Relaxed structures from a DFT study of these cases:
- the reaction Si* + F* + CH3OH(g) → Si(OCH3)* + HF(g) at a top Si atom (originally bonded to 3 O and 1 F) on α-cristobalite SiO2(101) with 4.9 F per nm²
- the reaction Si* + F* + Si(CH3)3(OCH3)(g) → Si(OCH3)* + SiF(CH3)3(g) at a top Si atom (originally bonded to 3 O and 1 F) on α-cristobalite SiO2(101) with 4.9 F per nm²
- a top Si atom (originally bonded to 3 O and 1 F) carrying 1 OCH3 (the surface has 1 F fewer) on α-cristobalite SiO2(101) with 4.9 F per nm²

They can include metastable forms and reference structures, such as a clean host or a free molecule. Learned potentials proposed many of the starting structures, and made any amorphous part.

A slab (CF7H11O57Si32), relaxed in r2SCAN+rVV10 with the first 40 atoms held:
108
Lattice="12.8567 0 0 -2.0524 12.6918 0 0 0 27.5" pbc="T T F"
H 7.08 2.814 6
H 3.353 5.987 6
H -0.375 9.16 6
H 8.755 12.333 6
H 1.73 0.184 6.474
H 10.859 3.357 6.474
H 7.132 6.53 6.474
H 3.405 9.703 6.474
O 5.86 1.102 7.332
O 2.133 4.275 7.332
O 11.262 7.448 7.332
O 7.535 10.621 7.332
Si 6.589 2.542 7.355
Si 2.862 5.715 7.355
Si -0.866 8.888 7.355
Si 8.264 12.061 7.355
Si 2.254 0.295 7.843
O 9.267 0.518 7.773
Si 11.383 3.467 7.843
O 5.539 3.691 7.773
Si 7.656 6.64 7.843
O 1.812 6.864 7.773
Si 3.929 9.813 7.843
O 10.941 10.037 7.773
O 0 2.816 7.898
O 9.129 5.989 7.898
O 5.402 9.162 7.898
O 1.675 12.335 7.898
Si 5.232 0.017 8.345
O 2.383 1.84 8.29
Si 1.505 3.19 8.345
O 11.512 5.013 8.29
Si 10.634 6.363 8.345
O 7.785 8.186 8.29
Si 6.907 9.536 8.345
O 4.058 11.358 8.29
O 7.806 2.577 8.414
O 4.078 5.75 8.414
O 0.351 8.923 8.414
O 9.481 12.096 8.414
Si 9.104 1.719 8.844
Si 5.376 4.891 8.846
Si 1.649 8.064 8.845
Si 10.779 11.238 8.845
O 10.407 2.674 8.866
O 6.68 5.846 8.865
O 2.953 9.02 8.865
O -0.774 12.192 8.865
O 5.268 0.65 9.83
O 1.534 3.818 9.833
O 10.665 6.993 9.833
O 6.936 10.165 9.834
O 8.902 1.124 10.33
O 5.173 4.296 10.33
O 1.448 7.473 10.331
O 10.579 10.646 10.332
Si 4.702 0.391 11.318
O 0.24 2.119 11.333
Si 0.993 3.55 11.329
O 9.371 5.285 11.322
Si 10.114 6.72 11.324
O 5.647 8.452 11.323
Si 6.385 9.889 11.324
O 1.911 11.643 11.316
O 3.669 1.551 11.726
O -0.053 4.713 11.731
O 9.069 7.878 11.733
O 5.338 11.044 11.74
Si 9.516 1.279 11.818
Si 5.781 4.44 11.821
Si 2.06 7.631 11.82
Si -1.668 10.803 11.822
O 10.985 0.618 11.886
O 7.258 3.788 11.879
O 3.529 6.969 11.89
O -0.198 10.143 11.893
O 9.659 2.833 12.235
O 5.928 5.997 12.235
O 2.208 9.188 12.227
O -1.524 12.356 12.24
Si 12.491 0.998 12.315
Si 8.762 4.165 12.304
Si 5.04 7.332 12.308
Si 1.312 10.52 12.299
O 5.92 0.416 12.381
O 2.204 3.595 12.386
O 11.328 6.761 12.385
O 7.6 9.932 12.385
O 8.529 0.508 12.831
Si 3.49 2.728 12.839
O 4.814 3.664 12.841
Si -0.221 5.914 12.795
O 1.074 6.867 12.837
Si 8.906 9.084 12.795
O 10.206 10.028 12.835
Si 5.174 12.26 12.789
F 12.508 1.55 13.786
F 8.791 4.725 13.773
F 5.078 7.896 13.776
F 1.357 11.081 13.771
F -0.429 5.329 14.233
F 8.698 8.497 14.233
F 4.955 11.688 14.234
O 3.206 2.162 14.307
H 4.342 0.524 14.895
C 4.162 1.561 15.182
H 5.104 2.115 15.169
H 3.746 1.587 16.187

A slab (CF7H11O57Si32), relaxed in r2SCAN+rVV10 with the first 40 atoms held:
108
Lattice="12.8567 0 0 -2.0524 12.6918 0 0 0 27.5" pbc="T T F"
H 7.08 2.814 6
H 3.353 5.987 6
H -0.375 9.16 6
H 8.755 12.333 6
H 1.73 0.184 6.474
H 10.859 3.357 6.474
H 7.132 6.53 6.474
H 3.405 9.703 6.474
O 5.86 1.102 7.332
O 2.133 4.275 7.332
O 11.262 7.448 7.332
O 7.535 10.621 7.332
Si 6.589 2.542 7.355
Si 2.862 5.715 7.355
Si -0.866 8.888 7.355
Si 8.264 12.061 7.355
Si 2.254 0.295 7.843
O 9.267 0.518 7.773
Si 11.383 3.467 7.843
O 5.539 3.691 7.773
Si 7.656 6.64 7.843
O 1.812 6.864 7.773
Si 3.929 9.813 7.843
O 10.941 10.037 7.773
O 0 2.816 7.898
O 9.129 5.989 7.898
O 5.402 9.162 7.898
O 1.675 12.335 7.898
Si 5.232 0.017 8.345
O 2.383 1.84 8.29
Si 1.505 3.19 8.345
O 11.512 5.013 8.29
Si 10.634 6.363 8.345
O 7.785 8.186 8.29
Si 6.907 9.536 8.345
O 4.058 11.358 8.29
O 7.806 2.577 8.414
O 4.078 5.75 8.414
O 0.351 8.923 8.414
O 9.481 12.096 8.414
Si 9.102 1.719 8.843
Si 5.377 4.892 8.843
Si 1.649 8.064 8.845
Si 10.779 11.238 8.844
O 10.408 2.671 8.866
O 6.68 5.848 8.864
O 2.953 9.02 8.866
O -0.774 12.192 8.866
O 5.255 0.646 9.834
O 1.55 3.807 9.84
O 10.668 6.991 9.834
O 6.942 10.168 9.832
O 8.882 1.123 10.325
O 5.181 4.292 10.323
O 1.448 7.467 10.329
O 10.578 10.646 10.332
Si 4.705 0.378 11.329
O 0.236 2.096 11.303
Si 1.003 3.522 11.332
O 9.383 5.267 11.311
Si 10.122 6.703 11.324
O 5.643 8.45 11.303
Si 6.387 9.883 11.319
O 1.918 11.627 11.324
O -0.045 4.684 11.735
O 9.075 7.856 11.744
O 5.342 11.037 11.737
O 10.972 0.596 11.843
Si 9.504 1.267 11.809
O 3.663 1.525 11.758
Si 5.789 4.444 11.813
Si 2.064 7.613 11.816
Si -1.67 10.792 11.822
O 7.262 3.783 11.876
O 3.535 6.955 11.879
O -0.197 10.139 11.893
O 9.662 2.817 12.231
O 5.946 6.002 12.218
O 2.206 9.168 12.232
Si 12.468 0.985 12.282
Si 8.769 4.153 12.299
Si 5.045 7.329 12.294
Si 1.316 10.503 12.303
O -1.537 12.346 12.253
O 5.93 0.404 12.38
O 2.188 3.534 12.42
O 11.338 6.737 12.383
O 7.601 9.912 12.382
O 8.535 0.493 12.833
O 4.804 3.691 12.822
Si -0.211 5.89 12.794
O 1.085 6.841 12.833
Si 8.906 9.067 12.798
O 10.206 10.013 12.833
Si 5.177 12.246 12.794
Si 3.521 2.716 12.864
F 12.456 1.561 13.749
F 8.808 4.72 13.765
F 5.083 7.897 13.76
F 1.353 11.057 13.778
H 2.119 0.578 14.24
F -0.416 5.306 14.234
F 8.7 8.49 14.239
F 4.971 11.658 14.233
O 3.457 2.18 14.367
C 2.503 1.303 14.96
H 1.677 1.88 15.372
H 3.005 0.76 15.759
